Relaxed structures from a DFT study of Mo at the coincidence interface of Ru(0001) with Ta-terminated WC-type TaN(0001)

They can include metastable forms and reference structures, such as a clean host or a free molecule. Learned potentials proposed many of the starting structures, and made any amorphous part.

A periodic cell (MoN39Ru95Ta52), relaxed in r2SCAN with the first 42 atoms held:
187
Lattice="10.8172 0 0 -5.4086 9.368 0 -5.4086 3.1227 23.8692" pbc="T T T"
Ru -0.046 1.542 0.071
Ru 8.016 1.461 0.108
Ru 2.66 1.69 0.108
Ru -1.348 3.868 0.1
Ru 1.404 4 0.096
Ru -2.651 6.147 0.096
Ru -0.004 6.244 0.089
Ru 5.537 6.213 0.108
Ru 2.725 6.268 0.1
Ru -4.056 8.632 0.071
Ru -1.39 8.596 0.1
Ru 1.235 8.585 0.096
Ru 4.089 8.559 0.071
Ru 5.303 1.584 0.248
Ru 6.787 3.802 0.248
Ru 4.124 3.978 0.248
N 0.848 2.87 20.222
N -6.237 6.509 20.219
N -3.352 7.193 20.222
N 2.492 8.669 20.222
N -5.413 9.367 20.196
N -2.526 10.082 20.219
N -7.475 11.509 20.219
N 3.747 3.616 20.254
N -4.156 4.309 20.254
N -1.231 5.017 20.259
N 1.672 5.795 20.259
N -0.453 7.92 20.259
N 0.396 10.807 20.254
Ta 5.404 3.121 21.706
Ta -2.441 3.787 21.707
Ta 0.52 4.522 21.709
Ta 3.342 5.363 21.707
Ta -4.619 5.99 21.709
Ta -1.757 6.651 21.709
Ta 1.225 7.559 21.709
Ta -6.657 8.221 21.673
Ta -3.798 8.862 21.673
Ta -0.914 9.583 21.707
Ta -8.734 10.367 21.709
Ta -5.783 11.017 21.673
Ta -2.886 11.743 21.709
Ru -0.01 4.679 2.223
Ru -1.364 7.03 2.222
Ru 1.351 7.029 2.219
Ru -5.416 9.368 2.237
Ru -1.386 2.309 2.251
Ru 6.746 2.3 2.32
Ru 1.313 2.351 2.262
Ru 4.014 2.371 2.321
Ru -2.698 4.665 2.273
Ru 2.709 4.706 2.268
Ru 5.442 4.704 2.32
Ru 4.094 7.023 2.25
Ru -4.043 7.05 2.26
Ru 2.704 9.337 2.26
Ru -2.731 9.41 2.251
Ru -0.03 9.367 2.27
Ru -0.014 6.25 4.339
Ru 8.101 1.544 4.376
Ru -0.016 1.563 4.367
Ru 2.675 1.574 4.384
Ru 5.387 1.561 4.408
Ru -1.362 3.896 4.376
Ru 1.336 3.907 4.354
Ru 4.049 3.917 4.408
Ru 6.758 3.892 4.404
Ru -2.703 6.254 4.358
Ru 2.704 6.253 4.364
Ru 5.414 6.261 4.382
Ru -4.063 8.601 4.372
Ru -1.371 8.595 4.363
Ru 1.341 8.581 4.361
Ru 4.053 8.582 4.37
Ru -1.379 2.332 6.537
Ru 4.037 2.344 6.547
Ru 6.756 2.345 6.547
Ru 1.318 2.351 6.544
Ru -2.727 4.705 6.526
Ru -0.024 4.686 6.507
Ru 2.682 4.678 6.525
Ru 5.396 4.696 6.545
Ru -4.061 7.046 6.537
Ru -1.365 7.048 6.504
Ru 1.352 7.019 6.501
Ru 4.058 7.025 6.535
Ru -5.421 9.374 6.534
Ru -2.72 9.39 6.536
Ru 0 9.373 6.526
Ru 2.703 9.359 6.538
Ru 1.3 3.898 8.63
Ru 2.719 6.217 8.619
Ru -2.705 6.307 8.632
Ru -0.018 6.262 8.581
Ru -1.354 8.637 8.62
Ru 1.37 8.562 8.62
Ru 8.078 1.519 8.67
Ru -0.032 1.552 8.665
Ru 2.658 1.592 8.672
Ru 5.405 1.57 8.664
Mo -1.403 3.888 8.652
Ru 4.031 3.902 8.664
Ru 6.724 3.91 8.666
Ru 5.429 6.261 8.667
Ru -4.065 8.623 8.658
Ru 4.066 8.575 8.657
Ru -0.172 4.746 10.718
Ru 1.365 6.907 10.668
Ru -1.27 7.128 10.686
Ru -1.452 2.325 10.826
Ru 1.218 2.406 10.832
Ru 4.08 2.363 10.817
Ru 6.716 2.389 10.83
Ru 2.644 4.609 10.773
Ru 5.362 4.649 10.817
Ru -2.818 4.788 10.786
Ru 4.08 6.959 10.812
Ru -3.975 7.107 10.821
Ru 2.699 9.241 10.821
Ru -5.426 9.373 10.845
Ru -2.68 9.45 10.814
Ru 0.082 9.379 10.762
Ta 2.532 2.362 13.072
Ta 5.418 3.121 13.095
Ta -2.404 3.784 13.069
Ta 0.541 4.516 13.088
Ta 3.343 5.362 13.074
Ta -4.613 5.994 13.071
Ta -1.741 6.634 13.084
Ta 1.222 7.557 13.078
Ta -6.656 8.221 13.091
Ta -3.793 8.857 13.092
Ta -0.908 9.572 13.072
Ta 2.097 10.364 13.074
Ta -5.77 11.016 13.098
N 3.754 3.611 14.531
N -4.147 4.308 14.53
N -1.213 5.016 14.535
N 1.675 5.795 14.531
N -0.447 7.912 14.529
N 0.403 10.805 14.532
N -2.056 2.142 14.563
N 0.858 2.867 14.563
N 4.581 6.51 14.56
N -3.349 7.188 14.558
N 2.498 8.671 14.559
N -5.407 9.364 14.579
N -2.52 10.072 14.561
Ta 2.502 2.403 15.956
Ta 5.41 3.12 15.954
Ta -2.488 3.831 15.953
Ta 0.427 4.564 15.956
Ta 3.334 5.292 15.953
Ta -4.572 5.995 15.955
Ta -1.664 6.712 15.953
Ta 1.242 7.449 15.952
Ta -6.659 8.168 15.962
Ta -3.746 8.878 15.962
Ta -0.843 9.602 15.953
Ta 2.074 10.326 15.956
Ta -5.818 11.046 15.964
N 0.84 2.888 17.393
N 3.747 3.608 17.393
N -4.157 4.315 17.392
N -1.242 5.037 17.394
N 1.665 5.771 17.394
N -6.239 6.482 17.39
N -3.326 7.192 17.391
N -0.424 7.921 17.393
N 2.485 8.648 17.391
N -5.409 9.365 17.39
N -2.496 10.087 17.391
N 0.408 10.806 17.393
N -7.492 11.526 17.391
Ta 5.406 3.12 18.832
Ta -2.491 3.834 18.829
Ta 0.423 4.566 18.834
Ta 3.329 5.292 18.829
Ta -4.575 5.996 18.826
Ta -1.667 6.714 18.833
Ta 1.238 7.449 18.833
Ta -6.662 8.168 18.815
Ta -3.748 8.88 18.815
Ta -0.844 9.603 18.829
Ta -8.747 10.327 18.826
Ta -5.822 11.048 18.816
Ta -2.911 11.774 18.826

A periodic cell (MoN39Ru95Ta52), relaxed in r2SCAN with the first 42 atoms held:
187
Lattice="10.8172 0 0 -5.4086 9.368 0 -5.4086 3.1227 23.8692" pbc="T T T"
Ru -0.046 1.542 0.071
Ru 8.016 1.461 0.108
Ru 2.66 1.69 0.108
Ru -1.348 3.868 0.1
Ru 1.404 4 0.096
Ru -2.651 6.147 0.096
Ru -0.004 6.244 0.089
Ru 5.537 6.213 0.108
Ru 2.725 6.268 0.1
Ru -4.056 8.632 0.071
Ru -1.39 8.596 0.1
Ru 1.235 8.585 0.096
Ru 4.089 8.559 0.071
Ru 5.303 1.584 0.248
Ru 6.787 3.802 0.248
Ru 4.124 3.978 0.248
N 0.848 2.87 20.222
N -6.237 6.509 20.219
N -3.352 7.193 20.222
N 2.492 8.669 20.222
N -5.413 9.367 20.196
N -2.526 10.082 20.219
N -7.475 11.509 20.219
N 3.747 3.616 20.254
N -4.156 4.309 20.254
N -1.231 5.017 20.259
N 1.672 5.795 20.259
N -0.453 7.92 20.259
N 0.396 10.807 20.254
Ta 5.404 3.121 21.706
Ta -2.441 3.787 21.707
Ta 0.52 4.522 21.709
Ta 3.342 5.363 21.707
Ta -4.619 5.99 21.709
Ta -1.757 6.651 21.709
Ta 1.225 7.559 21.709
Ta -6.657 8.221 21.673
Ta -3.798 8.862 21.673
Ta -0.914 9.583 21.707
Ta -8.734 10.367 21.709
Ta -5.783 11.017 21.673
Ta -2.886 11.743 21.709
Ru -1.382 2.303 2.248
Ru -0.005 4.679 2.223
Ru -1.358 7.028 2.223
Ru 1.353 7.025 2.223
Ru 4.099 7.021 2.248
Ru -5.413 9.366 2.239
Ru -2.727 9.408 2.248
Ru 1.318 2.348 2.26
Ru 6.751 2.297 2.321
Ru 4.018 2.368 2.321
Ru -2.695 4.663 2.27
Ru 2.712 4.702 2.27
Ru 5.447 4.7 2.322
Ru -4.039 7.047 2.261
Ru 2.709 9.336 2.261
Ru -0.027 9.366 2.27
Ru 8.111 1.539 4.382
Ru -0.013 1.556 4.371
Ru 2.683 1.569 4.382
Ru 5.395 1.556 4.408
Ru -1.359 3.892 4.357
Ru 1.348 3.908 4.357
Ru 4.057 3.913 4.409
Ru 6.766 3.892 4.409
Ru -2.7 6.241 4.356
Ru -0.003 6.243 4.355
Ru 2.712 6.244 4.357
Ru 5.423 6.256 4.383
Ru -4.057 8.597 4.371
Ru -1.361 8.592 4.356
Ru 1.343 8.579 4.356
Ru 4.062 8.578 4.371
Ru -1.368 2.33 6.532
Ru 1.334 2.339 6.539
Ru 4.047 2.337 6.547
Ru 6.765 2.335 6.547
Ru -2.707 4.695 6.527
Ru -0.018 4.667 6.5
Ru 2.692 4.675 6.528
Ru 5.408 4.69 6.547
Ru -4.05 7.039 6.538
Ru -1.359 7.045 6.5
Ru 1.371 7.018 6.5
Ru 4.07 7.017 6.533
Ru -5.411 9.366 6.536
Ru -2.708 9.383 6.533
Ru 0.009 9.362 6.528
Ru 2.711 9.352 6.538
Ru -1.404 3.88 8.627
Ru 1.318 3.883 8.625
Mo 0 6.242 8.6
Ru 2.746 6.21 8.628
Ru -2.704 6.281 8.624
Ru -1.345 8.639 8.628
Ru 1.382 8.566 8.625
Ru 8.106 1.522 8.667
Ru -0.032 1.552 8.66
Ru 2.674 1.581 8.667
Ru 5.417 1.558 8.665
Ru 4.049 3.892 8.664
Ru 6.755 3.911 8.664
Ru 5.443 6.256 8.666
Ru -4.048 8.615 8.66
Ru 4.077 8.562 8.659
Ru -0.134 4.722 10.691
Ru 1.385 6.888 10.693
Ru -1.251 7.117 10.691
Ru -1.44 2.33 10.817
Ru 4.097 2.348 10.816
Ru 1.242 2.387 10.822
Ru 6.731 2.373 10.816
Ru 2.661 4.597 10.773
Ru 5.393 4.641 10.815
Ru -2.756 4.761 10.773
Ru 4.109 6.953 10.818
Ru -3.961 7.094 10.821
Ru 2.716 9.247 10.823
Ru -5.41 9.366 10.838
Ru -2.671 9.445 10.82
Ru 0.094 9.368 10.776
Ta 2.522 2.367 13.074
Ta 5.405 3.122 13.094
Ta -2.434 3.79 13.076
Ta 0.536 4.533 13.082
Ta 3.335 5.367 13.075
Ta -4.626 5.996 13.073
Ta -1.757 6.633 13.083
Ta 1.206 7.568 13.083
Ta -6.664 8.224 13.09
Ta -3.799 8.855 13.091
Ta -0.914 9.577 13.076
Ta 2.09 10.37 13.074
Ta -5.777 11.021 13.091
N 3.747 3.615 14.532
N -4.157 4.31 14.532
N -1.226 5.021 14.533
N 1.666 5.798 14.534
N -0.453 7.914 14.534
N 0.396 10.808 14.532
N -2.062 2.144 14.562
N 0.852 2.868 14.56
N 4.575 6.513 14.562
N -3.357 7.191 14.56
N 2.49 8.673 14.56
N -5.413 9.367 14.578
N -2.527 10.075 14.562
Ta 2.496 2.406 15.956
Ta 5.404 3.121 15.955
Ta -2.493 3.833 15.954
Ta 0.421 4.566 15.953
Ta 3.328 5.294 15.954
Ta -4.579 5.998 15.956
Ta -1.67 6.715 15.954
Ta 1.236 7.451 15.954
Ta -6.665 8.171 15.962
Ta -3.752 8.881 15.962
Ta -0.849 9.605 15.954
Ta 2.069 10.329 15.956
Ta -5.823 11.049 15.962
N 0.836 2.89 17.392
N 3.743 3.609 17.393
N -4.16 4.316 17.393
N -1.246 5.039 17.393
N 1.66 5.772 17.394
N -6.244 6.484 17.391
N -3.33 7.194 17.392
N -0.428 7.922 17.394
N 2.481 8.649 17.392
N -5.413 9.367 17.389
N -2.5 10.089 17.391
N 0.404 10.807 17.393
N -7.495 11.528 17.391
Ta 5.404 3.121 18.833
Ta -2.493 3.835 18.829
Ta 0.421 4.567 18.834
Ta 3.327 5.293 18.829
Ta -4.577 5.997 18.826
Ta -1.669 6.714 18.834
Ta 1.235 7.45 18.834
Ta -6.664 8.169 18.815
Ta -3.75 8.882 18.815
Ta -0.846 9.604 18.829
Ta -8.748 10.327 18.826
Ta -5.824 11.049 18.815
Ta -2.913 11.775 18.826

A periodic cell (MoN39Ru95Ta52), relaxed in r2SCAN with the first 42 atoms held:
187
Lattice="10.8172 0 0 -5.4086 9.368 0 -5.4086 3.1227 23.8692" pbc="T T T"
Ru -0.046 1.542 0.071
Ru 8.016 1.461 0.108
Ru 2.66 1.69 0.108
Ru -1.348 3.868 0.1
Ru 1.404 4 0.096
Ru -2.651 6.147 0.096
Ru -0.004 6.244 0.089
Ru 5.537 6.213 0.108
Ru 2.725 6.268 0.1
Ru -4.056 8.632 0.071
Ru -1.39 8.596 0.1
Ru 1.235 8.585 0.096
Ru 4.089 8.559 0.071
Ru 5.303 1.584 0.248
Ru 6.787 3.802 0.248
Ru 4.124 3.978 0.248
N 0.848 2.87 20.222
N -6.237 6.509 20.219
N -3.352 7.193 20.222
N 2.492 8.669 20.222
N -5.413 9.367 20.196
N -2.526 10.082 20.219
N -7.475 11.509 20.219
N 3.747 3.616 20.254
N -4.156 4.309 20.254
N -1.231 5.017 20.259
N 1.672 5.795 20.259
N -0.453 7.92 20.259
N 0.396 10.807 20.254
Ta 5.404 3.121 21.706
Ta -2.441 3.787 21.707
Ta 0.52 4.522 21.709
Ta 3.342 5.363 21.707
Ta -4.619 5.99 21.709
Ta -1.757 6.651 21.709
Ta 1.225 7.559 21.709
Ta -6.657 8.221 21.673
Ta -3.798 8.862 21.673
Ta -0.914 9.583 21.707
Ta -8.734 10.367 21.709
Ta -5.783 11.017 21.673
Ta -2.886 11.743 21.709
Ru -1.388 2.307 2.249
Ru -0.011 4.68 2.219
Ru -1.367 7.031 2.219
Ru 1.348 7.029 2.221
Ru -5.419 9.37 2.238
Ru -2.733 9.41 2.249
Ru 6.744 2.299 2.32
Ru 1.312 2.352 2.26
Ru 4.011 2.37 2.319
Ru -2.701 4.665 2.268
Ru 2.705 4.705 2.27
Ru 5.44 4.703 2.321
Ru 4.09 7.023 2.25
Ru -4.046 7.05 2.261
Ru 2.701 9.339 2.263
Ru -0.034 9.367 2.268
Ru -0.018 6.247 4.34
Ru 8.099 1.545 4.379
Ru -0.024 1.564 4.367
Ru 2.671 1.573 4.381
Ru 5.382 1.561 4.406
Ru -1.367 3.896 4.362
Ru 1.33 3.91 4.359
Ru 4.044 3.918 4.405
Ru 6.754 3.896 4.406
Ru -2.711 6.249 4.359
Ru 2.697 6.253 4.365
Ru 5.408 6.26 4.381
Ru -4.068 8.6 4.367
Ru -1.376 8.595 4.362
Ru 1.336 8.58 4.356
Ru 4.049 8.582 4.371
Ru -1.385 2.338 6.529
Ru 1.316 2.347 6.537
Ru 4.031 2.345 6.548
Ru 6.745 2.342 6.544
Ru -2.728 4.699 6.522
Ru -0.039 4.677 6.502
Ru 2.681 4.675 6.519
Ru 5.383 4.689 6.538
Ru 1.342 7.026 6.495
Ru 4.049 7.027 6.535
Ru -4.069 7.053 6.529
Ru -1.375 7.052 6.497
Ru -5.419 9.376 6.523
Ru -2.727 9.391 6.536
Ru -0.008 9.373 6.524
Ru 2.689 9.359 6.531
Ru -1.42 3.896 8.626
Ru 1.286 3.9 8.622
Ru -0.033 6.248 8.558
Ru 2.695 6.214 8.624
Ru -2.724 6.293 8.616
Ru -1.361 8.639 8.619
Ru 1.36 8.564 8.62
Ru 8.084 1.531 8.66
Ru -0.049 1.559 8.654
Ru 2.655 1.594 8.668
Ru 5.397 1.568 8.668
Ru 4.025 3.908 8.671
Ru 6.731 3.916 8.658
Ru 5.426 6.26 8.656
Ru -4.075 8.625 8.661
Ru 4.062 8.593 8.652
Ru -0.151 4.74 10.685
Ru 1.312 6.904 10.664
Mo 4.047 6.963 10.722
Ru -1.3 7.115 10.662
Ru -1.461 2.336 10.815
Ru 1.216 2.4 10.823
Ru 4.075 2.368 10.816
Ru 6.706 2.38 10.827
Ru 2.625 4.599 10.794
Ru 5.383 4.648 10.828
Ru -2.793 4.769 10.765
Ru -3.984 7.107 10.829
Ru 2.689 9.252 10.816
Ru -5.411 9.389 10.845
Ru 0.076 9.367 10.765
Ru -2.692 9.454 10.813
Ta 2.526 2.357 13.073
Ta 5.413 3.113 13.101
Ta -2.421 3.79 13.068
Ta 0.534 4.524 13.081
Ta 3.362 5.348 13.094
Ta -4.615 5.984 13.079
Ta -1.732 6.635 13.076
Ta 1.25 7.563 13.072
Ta -6.638 8.213 13.123
Ta -3.787 8.854 13.097
Ta -0.903 9.57 13.072
Ta 2.104 10.366 13.076
Ta -5.769 11.019 13.092
N 3.755 3.607 14.539
N -4.147 4.303 14.535
N -1.211 5.014 14.53
N 1.68 5.794 14.53
N -0.436 7.91 14.522
N 0.406 10.802 14.535
N -2.053 2.143 14.562
N 0.86 2.865 14.561
N 4.588 6.506 14.576
N -3.341 7.184 14.558
N 2.506 8.672 14.563
N -5.398 9.367 14.583
N -2.517 10.07 14.563
Ta 2.504 2.401 15.957
Ta 5.412 3.116 15.958
Ta -2.484 3.83 15.953
Ta 0.43 4.564 15.953
Ta 3.337 5.29 15.961
Ta -4.567 5.993 15.96
Ta -1.66 6.711 15.95
Ta 1.246 7.447 15.952
Ta -6.654 8.167 15.97
Ta -3.741 8.876 15.965
Ta -0.838 9.6 15.953
Ta 2.078 10.326 15.957
Ta -5.814 11.047 15.963
N 0.842 2.888 17.392
N 3.749 3.605 17.395
N -4.154 4.314 17.395
N -1.24 5.036 17.393
N 1.666 5.77 17.394
N -6.237 6.481 17.396
N -3.322 7.191 17.392
N -0.421 7.919 17.392
N 2.487 8.647 17.393
N -5.406 9.365 17.391
N -2.494 10.086 17.392
N 0.41 10.804 17.394
N -7.489 11.526 17.391
Ta 5.408 3.12 18.834
Ta -2.49 3.834 18.829
Ta 0.424 4.566 18.834
Ta 3.33 5.292 18.831
Ta -4.573 5.996 18.828
Ta -1.665 6.713 18.833
Ta 1.239 7.449 18.833
Ta -6.661 8.168 18.817
Ta -3.746 8.88 18.816
Ta -0.843 9.602 18.829
Ta -8.745 10.326 18.827
Ta -5.821 11.048 18.816
Ta -2.91 11.774 18.827

A slab (MoN39Ru95Ta52), relaxed in r2SCAN with the first 42 atoms held:
187
Lattice="10.8172 0 0 -5.4086 9.368 0 0 0 34.49" pbc="T T F"
N 2.883 0.714 13.628
N 8.751 2.142 13.628
N 0.848 2.871 13.631
N 4.58 6.51 13.628
N -3.352 7.194 13.631
N 2.492 8.67 13.631
N 5.404 9.367 13.605
N 5.805 1.44 13.663
N 3.747 3.616 13.663
N 6.661 4.31 13.663
N -1.231 5.018 13.668
N 1.672 5.795 13.668
N -0.453 7.921 13.668
Ta 4.495 0.215 15.116
Ta 7.492 1 15.118
Ta -0.374 1.65 15.082
Ta 2.523 2.375 15.118
Ta 5.404 3.122 15.115
Ta 8.376 3.787 15.116
Ta 0.52 4.523 15.118
Ta 3.342 5.363 15.116
Ta 6.198 5.991 15.118
Ta -1.757 6.651 15.118
Ta 1.225 7.56 15.118
Ta 4.16 8.221 15.082
Ta -3.798 8.863 15.082
Ru 4.09 2.314 17.349
Ru 6.762 2.387 17.349
Ru 5.362 4.665 17.349
Ru 2.726 0.024 17.378
Ru 1.235 2.34 17.374
Ru 9.427 2.351 17.378
Ru 2.607 4.584 17.386
Ru -2.748 4.813 17.386
Ru 4.06 6.991 17.378
Ru -4.005 7.124 17.374
Ru 0.128 9.337 17.386
Ru 2.757 9.27 17.374
Ru 5.404 9.367 17.368
Ru -0.106 4.707 17.526
Ru 1.378 6.925 17.526
Ru -1.285 7.102 17.526
Ta 4.573 0.239 6.505
Ta 7.484 0.96 6.504
Ta -0.42 1.682 6.5
Ta 2.493 2.402 6.504
Ta 5.404 3.122 6.507
Ta 8.317 3.843 6.505
Ta 0.412 4.564 6.506
Ta 3.324 5.283 6.505
Ta 6.237 6.003 6.504
Ta -1.667 6.724 6.506
Ta 1.243 7.445 6.506
Ta 4.156 8.165 6.5
Ta -3.747 8.886 6.5
N 10.813 -0.001 7.963
N 2.909 0.721 7.968
N 5.819 1.441 7.972
N 8.732 2.162 7.968
N 0.829 2.884 7.968
N 3.742 3.603 7.972
N 6.653 4.322 7.972
N -1.252 5.043 7.972
N 1.66 5.765 7.972
N 4.573 6.484 7.968
N -3.332 7.203 7.968
N -0.421 7.926 7.972
N 2.49 8.647 7.968
Ta 4.571 0.239 9.365
Ta 7.483 0.96 9.362
Ta -0.419 1.681 9.356
Ta 2.493 2.403 9.362
Ta 5.404 3.122 9.367
Ta 8.318 3.841 9.365
Ta 0.413 4.564 9.366
Ta 3.325 5.285 9.365
Ta 6.238 6.003 9.362
Ta -1.668 6.723 9.366
Ta 1.242 7.446 9.366
Ta 4.156 8.167 9.356
Ta -3.748 8.886 9.356
N 10.813 -0.001 10.786
N 2.908 0.721 10.797
N 5.817 1.44 10.807
N 8.732 2.16 10.797
N 0.832 2.886 10.798
N 3.742 3.606 10.806
N 6.655 4.32 10.806
N -1.249 5.042 10.807
N 1.66 5.768 10.807
N 4.574 6.484 10.797
N -3.33 7.2 10.798
N -0.424 7.924 10.807
N 2.486 8.648 10.798
Ta 4.564 0.237 12.241
Ta 7.479 0.96 12.236
Ta -0.416 1.681 12.221
Ta 2.495 2.406 12.236
Ta 5.404 3.122 12.245
Ta 8.323 3.837 12.241
Ta 0.42 4.567 12.245
Ta 3.326 5.293 12.241
Ta 6.24 6 12.236
Ta -1.669 6.717 12.245
Ta 1.237 7.451 12.246
Ta 4.154 8.169 12.221
Ta -3.75 8.883 12.221
Ru 1.349 0.781 19.499
Ru 4.095 0.775 19.522
Ru 6.78 0.8 19.535
Ru 9.457 0.782 19.501
Ru 2.703 3.093 19.538
Ru 5.402 3.123 19.517
Ru 8.09 3.162 19.525
Ru 4.023 5.429 19.528
Ru 6.727 5.477 19.533
Ru -2.699 7.829 19.549
Ru 5.404 7.804 19.499
Ru -0.03 3.121 19.551
Ru 1.342 5.419 19.6
Ru -1.395 5.492 19.595
Ru 0.035 7.824 19.595
Ru 2.711 7.788 19.551
Ru 2.703 0.009 21.639
Ru 8.118 0.001 21.641
Ru 1.339 2.332 21.634
Ru 4.059 2.337 21.635
Ru 6.757 2.346 21.642
Ru 9.448 2.337 21.641
Ru 5.399 4.678 21.634
Ru 4.058 7.021 21.634
Ru 6.753 7.034 21.637
Ru 5.404 9.366 21.621
Ru 5.416 0.014 21.653
Ru -0.02 4.673 21.671
Ru 2.707 4.663 21.666
Ru 8.087 4.687 21.653
Ru -1.358 7.04 21.676
Ru 1.362 7.021 21.67
Ru 1.345 0.779 23.798
Ru 4.052 0.781 23.804
Ru 6.758 0.781 23.81
Ru 9.463 0.78 23.801
Ru -0.003 3.12 23.801
Ru 2.698 3.109 23.802
Ru 5.397 3.126 23.795
Ru 8.107 3.126 23.807
Ru -1.361 5.463 23.806
Ru 1.34 5.465 23.801
Ru 4.057 5.469 23.8
Ru 6.75 5.468 23.806
Ru -2.714 7.81 23.806
Ru -0.002 7.809 23.806
Ru 2.703 7.802 23.801
Ru 5.4 7.808 23.798
Ru 2.698 0.001 25.945
Ru 5.4 0 25.947
Ru 1.333 2.333 25.948
Ru 4.062 2.336 25.949
Ru 6.75 2.343 25.938
Ru 9.46 2.341 25.939
Ru 5.414 4.676 25.948
Ru 8.105 4.685 25.947
Ru -1.359 7.026 25.947
Ru 4.053 7.038 25.949
Ru 6.754 7.027 25.943
Ru 2.7 9.363 25.938
Ru 5.405 9.366 25.947
Ru -0.017 4.675 25.952
Mo 2.7 4.682 25.977
Ru 1.348 7.037 25.952
Ru 1.338 0.775 27.99
Ru 4.063 0.778 27.991
Ru 6.754 0.781 27.987
Ru 9.46 0.78 27.985
Ru -0.012 3.12 27.993
Ru 2.699 3.116 28.002
Ru 5.406 3.121 27.995
Ru 8.104 3.121 27.987
Ru -1.368 5.46 27.988
Ru 1.339 5.466 28.001
Ru 4.059 5.465 28.002
Ru 6.766 5.459 27.992
Ru -2.708 7.808 27.99
Ru -0.002 7.818 27.988
Ru 2.699 7.81 27.992
Ru 5.405 7.815 27.99
